Relaxed structures from a DFT study of an adlayer of atomic Ni on Si-terminated NiSi2(111)

They can include metastable forms and reference structures, such as a clean host or a free molecule. Learned potentials proposed many of the starting structures, and made any amorphous part.

A slab (Ni37Si72), relaxed in rev-vdW-DF2 with the first 54 atoms held:
109
Lattice="11.5344 0 0 -5.7672 9.9891 0 0 0 27.5" pbc="T T F"
Si 0 2.22 6
Si 3.845 2.22 6
Si 7.69 2.22 6
Si -1.922 5.55 6
Si 1.922 5.55 6
Si 5.767 5.55 6
Si -3.845 8.879 6
Si 0 8.879 6
Si 3.845 8.879 6
Ni 1.922 1.11 6.785
Ni 5.767 1.11 6.785
Ni 9.612 1.11 6.785
Ni 0 4.44 6.785
Ni 3.845 4.44 6.785
Ni 7.69 4.44 6.785
Ni -1.922 7.769 6.785
Ni 1.922 7.769 6.785
Ni 5.767 7.769 6.785
Si 0 0 7.57
Si 3.845 0 7.57
Si 7.69 0 7.57
Si -1.922 3.33 7.57
Si 1.922 3.33 7.57
Si 5.767 3.33 7.57
Si -3.845 6.659 7.57
Si 0 6.659 7.57
Si 3.845 6.659 7.57
Si 1.922 1.11 9.139
Si 5.767 1.11 9.139
Si 9.612 1.11 9.139
Si 0 4.44 9.139
Si 3.845 4.44 9.139
Si 7.69 4.44 9.139
Si -1.922 7.769 9.139
Si 1.922 7.769 9.139
Si 5.767 7.769 9.139
Ni 0 0 9.924
Ni 3.845 0 9.924
Ni 7.69 0 9.924
Ni -1.922 3.33 9.924
Ni 1.922 3.33 9.924
Ni 5.767 3.33 9.924
Ni -3.845 6.659 9.924
Ni 0 6.659 9.924
Ni 3.845 6.659 9.924
Si 0 2.22 10.709
Si 3.845 2.22 10.709
Si 7.69 2.22 10.709
Si -1.922 5.55 10.709
Si 1.922 5.55 10.709
Si 5.767 5.55 10.709
Si -3.845 8.879 10.709
Si 0 8.879 10.709
Si 3.845 8.879 10.709
Si -1.894 3.307 12.281
Si 1.957 3.312 12.275
Si 5.807 3.306 12.281
Si -3.811 6.626 12.26
Si 0.035 6.639 12.275
Si 3.878 6.638 12.275
Si -5.748 9.978 12.26
Si -1.877 9.976 12.26
Si 1.956 9.976 12.281
Ni -3.813 8.861 12.99
Ni 0.034 2.198 13.073
Ni 3.883 2.196 13.072
Ni 7.726 2.199 13.099
Ni -1.891 5.53 13.072
Ni 1.958 5.529 13.065
Ni 5.807 5.529 13.072
Ni 0.033 8.862 13.072
Ni 3.881 8.861 13.073
Si 1.96 1.087 13.84
Si -1.888 7.75 13.839
Si 5.805 7.748 13.84
Si 5.803 1.087 13.885
Si 9.652 1.087 13.887
Si 0.037 4.42 13.852
Si 3.881 4.418 13.851
Si 7.728 4.421 13.885
Si 1.958 7.747 13.852
Si -3.792 8.848 15.246
Si 1.979 5.517 15.443
Si 0.049 2.182 15.457
Si 3.906 2.18 15.457
Si 7.745 2.188 15.485
Si -1.876 5.515 15.455
Si 5.832 5.516 15.457
Si 0.053 8.857 15.455
Si 3.902 8.856 15.457
Ni 1.976 1.075 16.14
Ni -1.87 7.739 16.139
Ni 5.825 7.74 16.14
Ni 5.821 1.077 16.214
Ni 9.668 1.077 16.215
Ni 0.054 4.408 16.157
Ni 3.901 4.407 16.156
Ni 7.745 4.41 16.214
Ni 1.977 7.738 16.158
Si -1.858 3.305 16.916
Si 1.976 3.299 16.881
Si 5.812 3.304 16.919
Si 0.054 6.628 16.878
Si 3.898 6.628 16.881
Si 1.976 9.946 16.916
Si -3.79 6.605 16.951
Si -5.733 9.97 16.95
Si -1.848 9.969 16.95
Ni -3.791 8.848 17.444

A slab (Ni37Si72), relaxed in rev-vdW-DF2 with the first 54 atoms held:
109
Lattice="11.5344 0 0 -5.7672 9.9891 0 0 0 27.5" pbc="T T F"
Si 0 2.22 6
Si 3.845 2.22 6
Si 7.69 2.22 6
Si -1.922 5.55 6
Si 1.922 5.55 6
Si 5.767 5.55 6
Si -3.845 8.879 6
Si 0 8.879 6
Si 3.845 8.879 6
Ni 1.922 1.11 6.785
Ni 5.767 1.11 6.785
Ni 9.612 1.11 6.785
Ni 0 4.44 6.785
Ni 3.845 4.44 6.785
Ni 7.69 4.44 6.785
Ni -1.922 7.769 6.785
Ni 1.922 7.769 6.785
Ni 5.767 7.769 6.785
Si 0 0 7.57
Si 3.845 0 7.57
Si 7.69 0 7.57
Si -1.922 3.33 7.57
Si 1.922 3.33 7.57
Si 5.767 3.33 7.57
Si -3.845 6.659 7.57
Si 0 6.659 7.57
Si 3.845 6.659 7.57
Si 1.922 1.11 9.139
Si 5.767 1.11 9.139
Si 9.612 1.11 9.139
Si 0 4.44 9.139
Si 3.845 4.44 9.139
Si 7.69 4.44 9.139
Si -1.922 7.769 9.139
Si 1.922 7.769 9.139
Si 5.767 7.769 9.139
Ni 0 0 9.924
Ni 3.845 0 9.924
Ni 7.69 0 9.924
Ni -1.922 3.33 9.924
Ni 1.922 3.33 9.924
Ni 5.767 3.33 9.924
Ni -3.845 6.659 9.924
Ni 0 6.659 9.924
Ni 3.845 6.659 9.924
Si 0 2.22 10.709
Si 3.845 2.22 10.709
Si 7.69 2.22 10.709
Si -1.922 5.55 10.709
Si 1.922 5.55 10.709
Si 5.767 5.55 10.709
Si -3.845 8.879 10.709
Si 0 8.879 10.709
Si 3.845 8.879 10.709
Si -1.889 3.313 12.283
Si 1.951 3.313 12.283
Si 5.797 3.296 12.269
Si -3.803 6.635 12.273
Si 0.031 6.638 12.283
Si 3.865 6.636 12.272
Si -5.737 9.983 12.272
Si -1.878 9.979 12.269
Si 1.938 9.98 12.268
Ni 5.799 5.499 13.032
Ni -3.785 8.877 13.032
Ni 3.846 8.878 13.032
Ni 0.032 2.197 13.076
Ni 3.872 2.204 13.076
Ni 7.726 2.204 13.075
Ni -1.892 5.532 13.075
Ni 1.958 5.533 13.076
Ni 0.032 8.855 13.075
Si 5.796 7.752 13.658
Si 1.956 1.091 13.878
Si 5.801 1.091 13.863
Si 9.644 1.092 13.878
Si 0.034 4.42 13.876
Si 3.878 4.42 13.878
Si 7.725 4.419 13.876
Si -1.888 7.749 13.876
Si 1.954 7.75 13.878
Si 5.824 5.493 15.416
Si -3.768 8.859 15.416
Si 3.881 8.858 15.414
Si 0.057 2.179 15.48
Si 3.891 2.193 15.465
Si 7.755 2.193 15.464
Si -1.873 5.521 15.48
Si 1.986 5.52 15.48
Si 0.056 8.835 15.464
Ni 5.823 7.737 15.829
Ni 1.966 1.066 16.195
Ni 5.823 1.077 16.161
Ni 9.681 1.066 16.194
Ni 0.056 4.407 16.171
Ni 3.905 4.423 16.195
Ni 7.743 4.422 16.193
Ni -1.881 7.732 16.193
Ni 1.995 7.731 16.194
Si -1.87 3.297 16.907
Si 1.977 3.298 16.909
Si 5.821 3.303 16.902
Si 0.054 6.63 16.907
Si -1.873 9.956 16.902
Si 1.98 9.956 16.901
Si 4.017 6.7 16.985
Si 7.623 6.697 16.985
Si 5.819 9.82 16.985
Ni 5.824 7.736 18.151

A slab (Ni39Si72), relaxed in rev-vdW-DF2 with the first 54 atoms held:
111
Lattice="11.5344 0 0 -5.7672 9.9891 0 0 0 27.5" pbc="T T F"
Si 0 2.22 6
Si 3.845 2.22 6
Si 7.69 2.22 6
Si -1.922 5.55 6
Si 1.922 5.55 6
Si 5.767 5.55 6
Si -3.845 8.879 6
Si 0 8.879 6
Si 3.845 8.879 6
Ni 1.922 1.11 6.785
Ni 5.767 1.11 6.785
Ni 9.612 1.11 6.785
Ni 0 4.44 6.785
Ni 3.845 4.44 6.785
Ni 7.69 4.44 6.785
Ni -1.922 7.769 6.785
Ni 1.922 7.769 6.785
Ni 5.767 7.769 6.785
Si 0 0 7.57
Si 3.845 0 7.57
Si 7.69 0 7.57
Si -1.922 3.33 7.57
Si 1.922 3.33 7.57
Si 5.767 3.33 7.57
Si -3.845 6.659 7.57
Si 0 6.659 7.57
Si 3.845 6.659 7.57
Si 1.922 1.11 9.139
Si 5.767 1.11 9.139
Si 9.612 1.11 9.139
Si 0 4.44 9.139
Si 3.845 4.44 9.139
Si 7.69 4.44 9.139
Si -1.922 7.769 9.139
Si 1.922 7.769 9.139
Si 5.767 7.769 9.139
Ni 0 0 9.924
Ni 3.845 0 9.924
Ni 7.69 0 9.924
Ni -1.922 3.33 9.924
Ni 1.922 3.33 9.924
Ni 5.767 3.33 9.924
Ni -3.845 6.659 9.924
Ni 0 6.659 9.924
Ni 3.845 6.659 9.924
Si 0 2.22 10.709
Si 3.845 2.22 10.709
Si 7.69 2.22 10.709
Si -1.922 5.55 10.709
Si 1.922 5.55 10.709
Si 5.767 5.55 10.709
Si -3.845 8.879 10.709
Si 0 8.879 10.709
Si 3.845 8.879 10.709
Si -1.891 3.306 12.272
Si 1.946 3.316 12.271
Si 5.804 3.315 12.272
Si -3.821 6.646 12.271
Si 0.037 6.644 12.272
Si 3.876 6.636 12.272
Si -5.731 9.974 12.272
Si -1.891 9.965 12.272
Si 1.946 9.975 12.271
Ni 3.876 2.202 13.024
Ni -1.891 5.532 13.024
Ni 3.876 8.861 13.024
Ni 0.032 2.199 13.088
Ni 7.724 2.202 13.088
Ni 1.957 5.531 13.088
Ni 5.8 5.529 13.088
Ni -3.811 8.861 13.088
Ni 0.032 8.859 13.088
Si 1.956 1.089 13.87
Si 5.804 1.089 13.868
Si 9.648 1.091 13.87
Si 0.037 4.418 13.868
Si 3.88 4.421 13.87
Si 7.723 4.418 13.87
Si 1.956 7.748 13.87
Si 5.804 7.748 13.868
Si -1.887 7.751 13.87
Si 3.898 2.19 15.286
Si -1.87 5.519 15.286
Si 3.898 8.849 15.286
Si 0.052 2.188 15.484
Si 7.743 2.191 15.485
Si 1.976 5.52 15.485
Si 5.819 5.518 15.485
Si 0.052 8.847 15.485
Si -3.791 8.85 15.485
Ni 1.975 1.08 16.189
Ni 5.823 1.078 16.188
Ni 9.665 1.079 16.189
Ni 0.055 4.408 16.187
Ni 3.897 4.41 16.189
Ni 7.742 4.409 16.189
Ni -1.87 7.739 16.189
Ni 1.975 7.739 16.189
Ni 5.822 7.737 16.188
Si -1.871 3.27 16.968
Si 1.949 3.314 16.97
Si 5.845 3.315 16.969
Si -3.818 6.644 16.97
Si 0.077 6.645 16.968
Si 3.896 6.6 16.969
Si -1.871 9.93 16.969
Si -5.69 9.974 16.968
Si 1.949 9.973 16.97
Ni 3.896 2.19 17.482
Ni -1.871 5.52 17.482
Ni 3.896 8.85 17.482

A slab (Ni39Si72), relaxed in rev-vdW-DF2 with the first 54 atoms held:
111
Lattice="11.5344 0 0 -5.7672 9.9891 0 0 0 27.5" pbc="T T F"
Si 0 2.22 6
Si 3.845 2.22 6
Si 7.69 2.22 6
Si -1.922 5.55 6
Si 1.922 5.55 6
Si 5.767 5.55 6
Si -3.845 8.879 6
Si 0 8.879 6
Si 3.845 8.879 6
Ni 1.922 1.11 6.785
Ni 5.767 1.11 6.785
Ni 9.612 1.11 6.785
Ni 0 4.44 6.785
Ni 3.845 4.44 6.785
Ni 7.69 4.44 6.785
Ni -1.922 7.769 6.785
Ni 1.922 7.769 6.785
Ni 5.767 7.769 6.785
Si 0 0 7.57
Si 3.845 0 7.57
Si 7.69 0 7.57
Si -1.922 3.33 7.57
Si 1.922 3.33 7.57
Si 5.767 3.33 7.57
Si -3.845 6.659 7.57
Si 0 6.659 7.57
Si 3.845 6.659 7.57
Si 1.922 1.11 9.139
Si 5.767 1.11 9.139
Si 9.612 1.11 9.139
Si 0 4.44 9.139
Si 3.845 4.44 9.139
Si 7.69 4.44 9.139
Si -1.922 7.769 9.139
Si 1.922 7.769 9.139
Si 5.767 7.769 9.139
Ni 0 0 9.924
Ni 3.845 0 9.924
Ni 7.69 0 9.924
Ni -1.922 3.33 9.924
Ni 1.922 3.33 9.924
Ni 5.767 3.33 9.924
Ni -3.845 6.659 9.924
Ni 0 6.659 9.924
Ni 3.845 6.659 9.924
Si 0 2.22 10.709
Si 3.845 2.22 10.709
Si 7.69 2.22 10.709
Si -1.922 5.55 10.709
Si 1.922 5.55 10.709
Si 5.767 5.55 10.709
Si -3.845 8.879 10.709
Si 0 8.879 10.709
Si 3.845 8.879 10.709
Si -1.903 3.322 12.265
Si 1.971 3.312 12.272
Si 5.794 3.301 12.278
Si -3.807 6.646 12.271
Si 0.029 6.649 12.288
Si 3.865 6.634 12.256
Si -5.724 9.967 12.25
Si -1.886 9.973 12.295
Si 1.931 9.974 12.271
Ni 0.032 2.198 12.998
Ni 5.793 5.536 13.031
Ni 3.879 8.861 13.005
Ni 3.882 2.203 13.119
Ni 7.723 2.2 13.087
Ni -1.895 5.534 13.078
Ni 1.962 5.529 13.083
Ni -3.821 8.858 13.091
Ni 0.034 8.862 13.11
Si 9.652 1.087 13.836
Si 0.033 4.419 13.834
Si 1.953 1.086 13.876
Si 5.807 1.089 13.919
Si 3.874 4.421 13.907
Si 7.725 4.419 13.867
Si -1.894 7.75 13.888
Si 1.959 7.746 13.876
Si 5.799 7.752 13.876
Si 0.057 2.181 15.259
Si 5.807 5.517 15.295
Si 3.899 8.839 15.268
Si 3.904 2.193 15.517
Si 7.735 2.182 15.477
Si -1.877 5.526 15.464
Si 1.994 5.522 15.481
Si -3.812 8.848 15.49
Si 0.048 8.853 15.502
Ni 9.678 1.075 16.138
Ni 0.053 4.411 16.122
Ni 1.969 1.076 16.196
Ni 3.893 4.412 16.25
Ni 7.747 4.401 16.179
Ni -1.884 7.74 16.211
Ni 1.974 7.733 16.186
Ni 5.806 7.731 16.204
Ni 5.823 1.08 16.268
Si -1.887 3.321 16.932
Si 0.043 6.619 16.918
Si -1.882 9.952 16.95
Si 1.985 3.326 16.971
Si 5.833 3.264 17.006
Si -3.76 6.637 16.979
Si 1.948 9.978 16.977
Si 3.864 6.611 17.095
Si -5.694 9.955 17.052
Ni 0.049 2.222 17.458
Ni 5.844 5.502 17.488
Ni 3.871 8.863 17.462

A slab (Ni39Si72), relaxed in rev-vdW-DF2 with the first 54 atoms held:
111
Lattice="11.5344 0 0 -5.7672 9.9891 0 0 0 27.5" pbc="T T F"
Si 0 2.22 6
Si 3.845 2.22 6
Si 7.69 2.22 6
Si -1.922 5.55 6
Si 1.922 5.55 6
Si 5.767 5.55 6
Si -3.845 8.879 6
Si 0 8.879 6
Si 3.845 8.879 6
Ni 1.922 1.11 6.785
Ni 5.767 1.11 6.785
Ni 9.612 1.11 6.785
Ni 0 4.44 6.785
Ni 3.845 4.44 6.785
Ni 7.69 4.44 6.785
Ni -1.922 7.769 6.785
Ni 1.922 7.769 6.785
Ni 5.767 7.769 6.785
Si 0 0 7.57
Si 3.845 0 7.57
Si 7.69 0 7.57
Si -1.922 3.33 7.57
Si 1.922 3.33 7.57
Si 5.767 3.33 7.57
Si -3.845 6.659 7.57
Si 0 6.659 7.57
Si 3.845 6.659 7.57
Si 1.922 1.11 9.139
Si 5.767 1.11 9.139
Si 9.612 1.11 9.139
Si 0 4.44 9.139
Si 3.845 4.44 9.139
Si 7.69 4.44 9.139
Si -1.922 7.769 9.139
Si 1.922 7.769 9.139
Si 5.767 7.769 9.139
Ni 0 0 9.924
Ni 3.845 0 9.924
Ni 7.69 0 9.924
Ni -1.922 3.33 9.924
Ni 1.922 3.33 9.924
Ni 5.767 3.33 9.924
Ni -3.845 6.659 9.924
Ni 0 6.659 9.924
Ni 3.845 6.659 9.924
Si 0 2.22 10.709
Si 3.845 2.22 10.709
Si 7.69 2.22 10.709
Si -1.922 5.55 10.709
Si 1.922 5.55 10.709
Si 5.767 5.55 10.709
Si -3.845 8.879 10.709
Si 0 8.879 10.709
Si 3.845 8.879 10.709
Si 1.967 3.32 12.266
Si 5.803 3.312 12.295
Si 9.621 3.305 12.258
Si 3.88 6.642 12.295
Si 7.699 6.635 12.258
Si 0.045 6.65 12.266
Si -1.877 9.98 12.266
Si 1.958 9.971 12.295
Si 5.776 9.965 12.258
Ni 0.026 2.205 13.002
Ni -1.896 5.535 13.002
Ni -3.819 8.864 13.002
Ni 3.875 2.199 13.081
Ni 7.73 2.201 13.119
Ni 1.952 5.528 13.08
Ni 5.807 5.531 13.119
Ni 0.03 8.858 13.081
Ni 3.885 8.861 13.119
Si 1.951 1.089 13.834
Si 0.028 4.419 13.834
Si -1.894 7.748 13.834
Si 5.798 1.086 13.886
Si 9.649 1.088 13.914
Si 3.876 4.416 13.886
Si 7.726 4.418 13.914
Si 1.953 7.745 13.886
Si 5.804 7.748 13.914
Si 0.034 2.179 15.265
Si -1.888 5.508 15.265
Si -3.811 8.838 15.265
Si 3.901 2.187 15.468
Si 7.757 2.195 15.521
Si 1.978 5.516 15.468
Si 5.835 5.524 15.521
Si 0.056 8.846 15.468
Si 3.912 8.854 15.521
Ni 1.967 1.073 16.129
Ni 0.045 4.402 16.129
Ni -1.878 7.732 16.129
Ni 5.821 1.075 16.211
Ni 3.899 4.405 16.211
Ni 1.976 7.734 16.211
Ni 9.666 1.076 16.257
Ni 7.744 4.406 16.257
Ni 5.821 7.736 16.257
Si 2.006 3.317 16.946
Si 0.084 6.647 16.946
Si -1.838 9.977 16.946
Si 5.805 3.289 16.952
Si 3.883 6.619 16.952
Si 1.96 9.948 16.952
Si -1.886 3.289 17.084
Si -3.809 6.619 17.083
Si -5.731 9.949 17.084
Ni 0.081 2.207 17.462
Ni -1.841 5.537 17.463
Ni -3.763 8.867 17.462

A slab (Ni42Si72), relaxed in rev-vdW-DF2 with the first 54 atoms held:
114
Lattice="11.5344 0 0 -5.7672 9.9891 0 0 0 27.5" pbc="T T F"
Si 0 2.22 6
Si 3.845 2.22 6
Si 7.69 2.22 6
Si -1.922 5.55 6
Si 1.922 5.55 6
Si 5.767 5.55 6
Si -3.845 8.879 6
Si 0 8.879 6
Si 3.845 8.879 6
Ni 1.922 1.11 6.785
Ni 5.767 1.11 6.785
Ni 9.612 1.11 6.785
Ni 0 4.44 6.785
Ni 3.845 4.44 6.785
Ni 7.69 4.44 6.785
Ni -1.922 7.769 6.785
Ni 1.922 7.769 6.785
Ni 5.767 7.769 6.785
Si 0 0 7.57
Si 3.845 0 7.57
Si 7.69 0 7.57
Si -1.922 3.33 7.57
Si 1.922 3.33 7.57
Si 5.767 3.33 7.57
Si -3.845 6.659 7.57
Si 0 6.659 7.57
Si 3.845 6.659 7.57
Si 1.922 1.11 9.139
Si 5.767 1.11 9.139
Si 9.612 1.11 9.139
Si 0 4.44 9.139
Si 3.845 4.44 9.139
Si 7.69 4.44 9.139
Si -1.922 7.769 9.139
Si 1.922 7.769 9.139
Si 5.767 7.769 9.139
Ni 0 0 9.924
Ni 3.845 0 9.924
Ni 7.69 0 9.924
Ni -1.922 3.33 9.924
Ni 1.922 3.33 9.924
Ni 5.767 3.33 9.924
Ni -3.845 6.659 9.924
Ni 0 6.659 9.924
Ni 3.845 6.659 9.924
Si 0 2.22 10.709
Si 3.845 2.22 10.709
Si 7.69 2.22 10.709
Si -1.922 5.55 10.709
Si 1.922 5.55 10.709
Si 5.767 5.55 10.709
Si -3.845 8.879 10.709
Si 0 8.879 10.709
Si 3.845 8.879 10.709
Si -1.9 3.337 12.265
Si 1.947 3.315 12.256
Si 5.788 3.317 12.255
Si 3.87 6.646 12.256
Si -3.806 6.652 12.294
Si 0.014 6.651 12.294
Si -5.724 9.964 12.265
Si -1.897 9.96 12.294
Si 1.928 9.966 12.265
Ni 0.021 2.203 13.012
Ni 7.714 2.206 13.012
Ni 3.869 8.869 13.012
Ni 3.872 2.213 13.057
Ni -1.893 5.528 13.128
Ni 1.96 5.528 13.057
Ni 5.786 5.529 13.057
Ni -3.82 8.865 13.128
Ni 0.033 8.865 13.128
Si 9.639 1.095 13.835
Si 1.948 1.098 13.901
Si 5.799 1.098 13.9
Si 0.034 4.416 13.901
Si 7.716 4.418 13.9
Si -1.892 7.752 13.937
Si 1.96 7.751 13.901
Si 5.79 7.753 13.901
Si 3.877 4.421 13.956
Si 0.056 2.203 15.284
Si 3.888 2.226 15.34
Si 7.716 2.205 15.284
Si 1.99 5.51 15.339
Si 5.783 5.509 15.34
Si 3.887 8.839 15.284
Si -1.879 5.518 15.53
Si -3.804 8.855 15.531
Si 0.049 8.857 15.53
Ni 9.654 1.086 16.117
Ni 1.96 1.096 16.226
Ni 5.817 1.094 16.222
Ni 0.051 4.404 16.223
Ni 7.728 4.404 16.222
Ni 1.979 7.743 16.223
Ni 5.798 7.744 16.226
Ni -1.876 7.742 16.29
Ni 3.886 4.416 16.351
Si -3.757 6.662 17.034
Si -0.001 6.66 17.026
Si -1.881 9.911 17.034
Si -1.879 3.348 17.054
Si -5.689 9.944 17.061
Si 1.928 9.943 17.054
Si 1.953 3.296 17.362
Si 5.825 3.296 17.352
Si 3.89 6.65 17.362
Ni 3.889 2.133 17.529
Ni 0.01 2.176 17.484
Ni 7.766 2.175 17.486
Ni 1.914 5.554 17.529
Ni 5.864 5.554 17.529
Ni 3.888 8.892 17.484

A slab (Ni42Si72), relaxed in rev-vdW-DF2 with the first 54 atoms held:
114
Lattice="11.5344 0 0 -5.7672 9.9891 0 0 0 27.5" pbc="T T F"
Si 0 2.22 6
Si 3.845 2.22 6
Si 7.69 2.22 6
Si -1.922 5.55 6
Si 1.922 5.55 6
Si 5.767 5.55 6
Si -3.845 8.879 6
Si 0 8.879 6
Si 3.845 8.879 6
Ni 1.922 1.11 6.785
Ni 5.767 1.11 6.785
Ni 9.612 1.11 6.785
Ni 0 4.44 6.785
Ni 3.845 4.44 6.785
Ni 7.69 4.44 6.785
Ni -1.922 7.769 6.785
Ni 1.922 7.769 6.785
Ni 5.767 7.769 6.785
Si 0 0 7.57
Si 3.845 0 7.57
Si 7.69 0 7.57
Si -1.922 3.33 7.57
Si 1.922 3.33 7.57
Si 5.767 3.33 7.57
Si -3.845 6.659 7.57
Si 0 6.659 7.57
Si 3.845 6.659 7.57
Si 1.922 1.11 9.139
Si 5.767 1.11 9.139
Si 9.612 1.11 9.139
Si 0 4.44 9.139
Si 3.845 4.44 9.139
Si 7.69 4.44 9.139
Si -1.922 7.769 9.139
Si 1.922 7.769 9.139
Si 5.767 7.769 9.139
Ni 0 0 9.924
Ni 3.845 0 9.924
Ni 7.69 0 9.924
Ni -1.922 3.33 9.924
Ni 1.922 3.33 9.924
Ni 5.767 3.33 9.924
Ni -3.845 6.659 9.924
Ni 0 6.659 9.924
Ni 3.845 6.659 9.924
Si 0 2.22 10.709
Si 3.845 2.22 10.709
Si 7.69 2.22 10.709
Si -1.922 5.55 10.709
Si 1.922 5.55 10.709
Si 5.767 5.55 10.709
Si -3.845 8.879 10.709
Si 0 8.879 10.709
Si 3.845 8.879 10.709
Si 3.875 6.645 12.249
Si -1.903 3.325 12.287
Si 1.944 3.312 12.256
Si 5.8 3.313 12.268
Si -3.809 6.649 12.295
Si 0.008 6.642 12.269
Si -5.728 9.967 12.271
Si -1.911 9.968 12.278
Si 1.941 9.986 12.263
Ni 0.031 2.202 13.042
Ni 1.954 5.537 13.029
Ni 5.783 5.531 13.046
Ni 0.03 8.863 13.042
Ni 3.864 8.861 13.014
Ni 3.871 2.213 13.056
Ni 7.712 2.201 13.09
Ni -1.887 5.532 13.126
Ni -3.82 8.865 13.146
Si 1.951 1.093 13.939
Si 5.798 1.096 13.892
Si 9.638 1.087 13.859
Si 0.04 4.424 13.903
Si 3.871 4.429 13.918
Si 7.717 4.417 13.891
Si -1.894 7.749 13.93
Si 1.955 7.748 13.876
Si 5.787 7.751 13.906
Si 0.06 2.204 15.317
Si 3.865 2.214 15.333
Si 1.982 5.519 15.309
Si 5.795 5.528 15.322
Si 3.884 8.836 15.288
Si 0.033 8.854 15.311
Si 7.724 2.188 15.485
Si -1.864 5.53 15.528
Si -3.81 8.87 15.562
Ni 5.81 1.086 16.214
Ni 9.652 1.079 16.153
Ni 0.059 4.413 16.225
Ni 7.744 4.401 16.206
Ni 1.962 7.75 16.189
Ni 5.794 7.739 16.242
Ni 1.958 1.102 16.303
Ni 3.894 4.431 16.27
Ni -1.89 7.746 16.278
Si 9.605 3.316 16.998
Si -3.761 6.646 17.025
Si 7.73 0.035 17.064
Si 5.875 3.28 17.096
Si -0.004 6.618 17.088
Si -1.911 9.943 17.121
Si -5.71 9.952 17.092
Si 3.914 6.639 17.342
Si 1.95 3.301 17.373
Ni -0.02 2.199 17.512
Ni 3.918 2.191 17.522
Ni 1.948 5.548 17.502
Ni 5.874 5.517 17.519
Ni 0.046 8.857 17.508
Ni 3.874 8.884 17.486

A slab (Ni42Si72), relaxed in rev-vdW-DF2 with the first 54 atoms held:
114
Lattice="11.5344 0 0 -5.7672 9.9891 0 0 0 27.5" pbc="T T F"
Si 0 2.22 6
Si 3.845 2.22 6
Si 7.69 2.22 6
Si -1.922 5.55 6
Si 1.922 5.55 6
Si 5.767 5.55 6
Si -3.845 8.879 6
Si 0 8.879 6
Si 3.845 8.879 6
Ni 1.922 1.11 6.785
Ni 5.767 1.11 6.785
Ni 9.612 1.11 6.785
Ni 0 4.44 6.785
Ni 3.845 4.44 6.785
Ni 7.69 4.44 6.785
Ni -1.922 7.769 6.785
Ni 1.922 7.769 6.785
Ni 5.767 7.769 6.785
Si 0 0 7.57
Si 3.845 0 7.57
Si 7.69 0 7.57
Si -1.922 3.33 7.57
Si 1.922 3.33 7.57
Si 5.767 3.33 7.57
Si -3.845 6.659 7.57
Si 0 6.659 7.57
Si 3.845 6.659 7.57
Si 1.922 1.11 9.139
Si 5.767 1.11 9.139
Si 9.612 1.11 9.139
Si 0 4.44 9.139
Si 3.845 4.44 9.139
Si 7.69 4.44 9.139
Si -1.922 7.769 9.139
Si 1.922 7.769 9.139
Si 5.767 7.769 9.139
Ni 0 0 9.924
Ni 3.845 0 9.924
Ni 7.69 0 9.924
Ni -1.922 3.33 9.924
Ni 1.922 3.33 9.924
Ni 5.767 3.33 9.924
Ni -3.845 6.659 9.924
Ni 0 6.659 9.924
Ni 3.845 6.659 9.924
Si 0 2.22 10.709
Si 3.845 2.22 10.709
Si 7.69 2.22 10.709
Si -1.922 5.55 10.709
Si 1.922 5.55 10.709
Si 5.767 5.55 10.709
Si -3.845 8.879 10.709
Si 0 8.879 10.709
Si 3.845 8.879 10.709
Si -1.891 3.312 12.269
Si 1.939 3.313 12.27
Si 5.79 3.323 12.27
Si -3.828 6.643 12.27
Si 3.875 6.641 12.27
Si 0.023 6.653 12.269
Si -5.744 9.982 12.27
Si -1.892 9.971 12.27
Si 1.94 9.972 12.27
Ni 3.869 2.205 13.043
Ni 7.715 2.206 13.042
Ni -1.899 5.534 13.042
Ni 1.947 5.537 13.043
Ni -3.819 8.866 13.042
Ni 3.869 8.864 13.043
Ni 0.027 2.204 13.111
Ni 5.793 5.534 13.112
Ni 0.027 8.865 13.112
Si 1.948 1.096 13.9
Si 5.795 1.089 13.898
Si 9.645 1.096 13.897
Si 0.028 4.419 13.898
Si 3.876 4.426 13.898
Si 7.714 4.425 13.901
Si 5.796 7.748 13.898
Si -1.89 7.755 13.899
Si 1.947 7.756 13.901
Si 3.887 2.195 15.311
Si 7.731 2.197 15.31
Si -1.882 5.524 15.31
Si 1.964 5.527 15.311
Si -3.804 8.856 15.31
Si 3.886 8.856 15.31
Si 0.042 2.195 15.524
Si 5.809 5.525 15.525
Si 0.042 8.856 15.526
Ni 1.961 1.087 16.23
Ni 5.808 1.086 16.228
Ni 9.654 1.086 16.227
Ni 0.041 4.413 16.228
Ni 3.887 4.418 16.228
Ni 7.729 4.418 16.231
Ni -1.88 7.747 16.229
Ni 1.961 7.747 16.232
Ni 5.809 7.744 16.227
Si 0.041 0.021 17.101
Si -1.847 3.287 17.097
Si 1.923 3.284 17.103
Si 5.807 3.351 17.102
Si 3.92 6.615 17.096
Si 7.692 6.614 17.102
Si 0.041 6.681 17.104
Si -1.848 9.946 17.096
Si 1.925 9.943 17.102
Ni 3.884 2.198 17.502
Ni 7.73 2.196 17.501
Ni -1.881 5.528 17.502
Ni 1.961 5.525 17.502
Ni -3.805 8.855 17.503
Ni 3.887 8.856 17.502
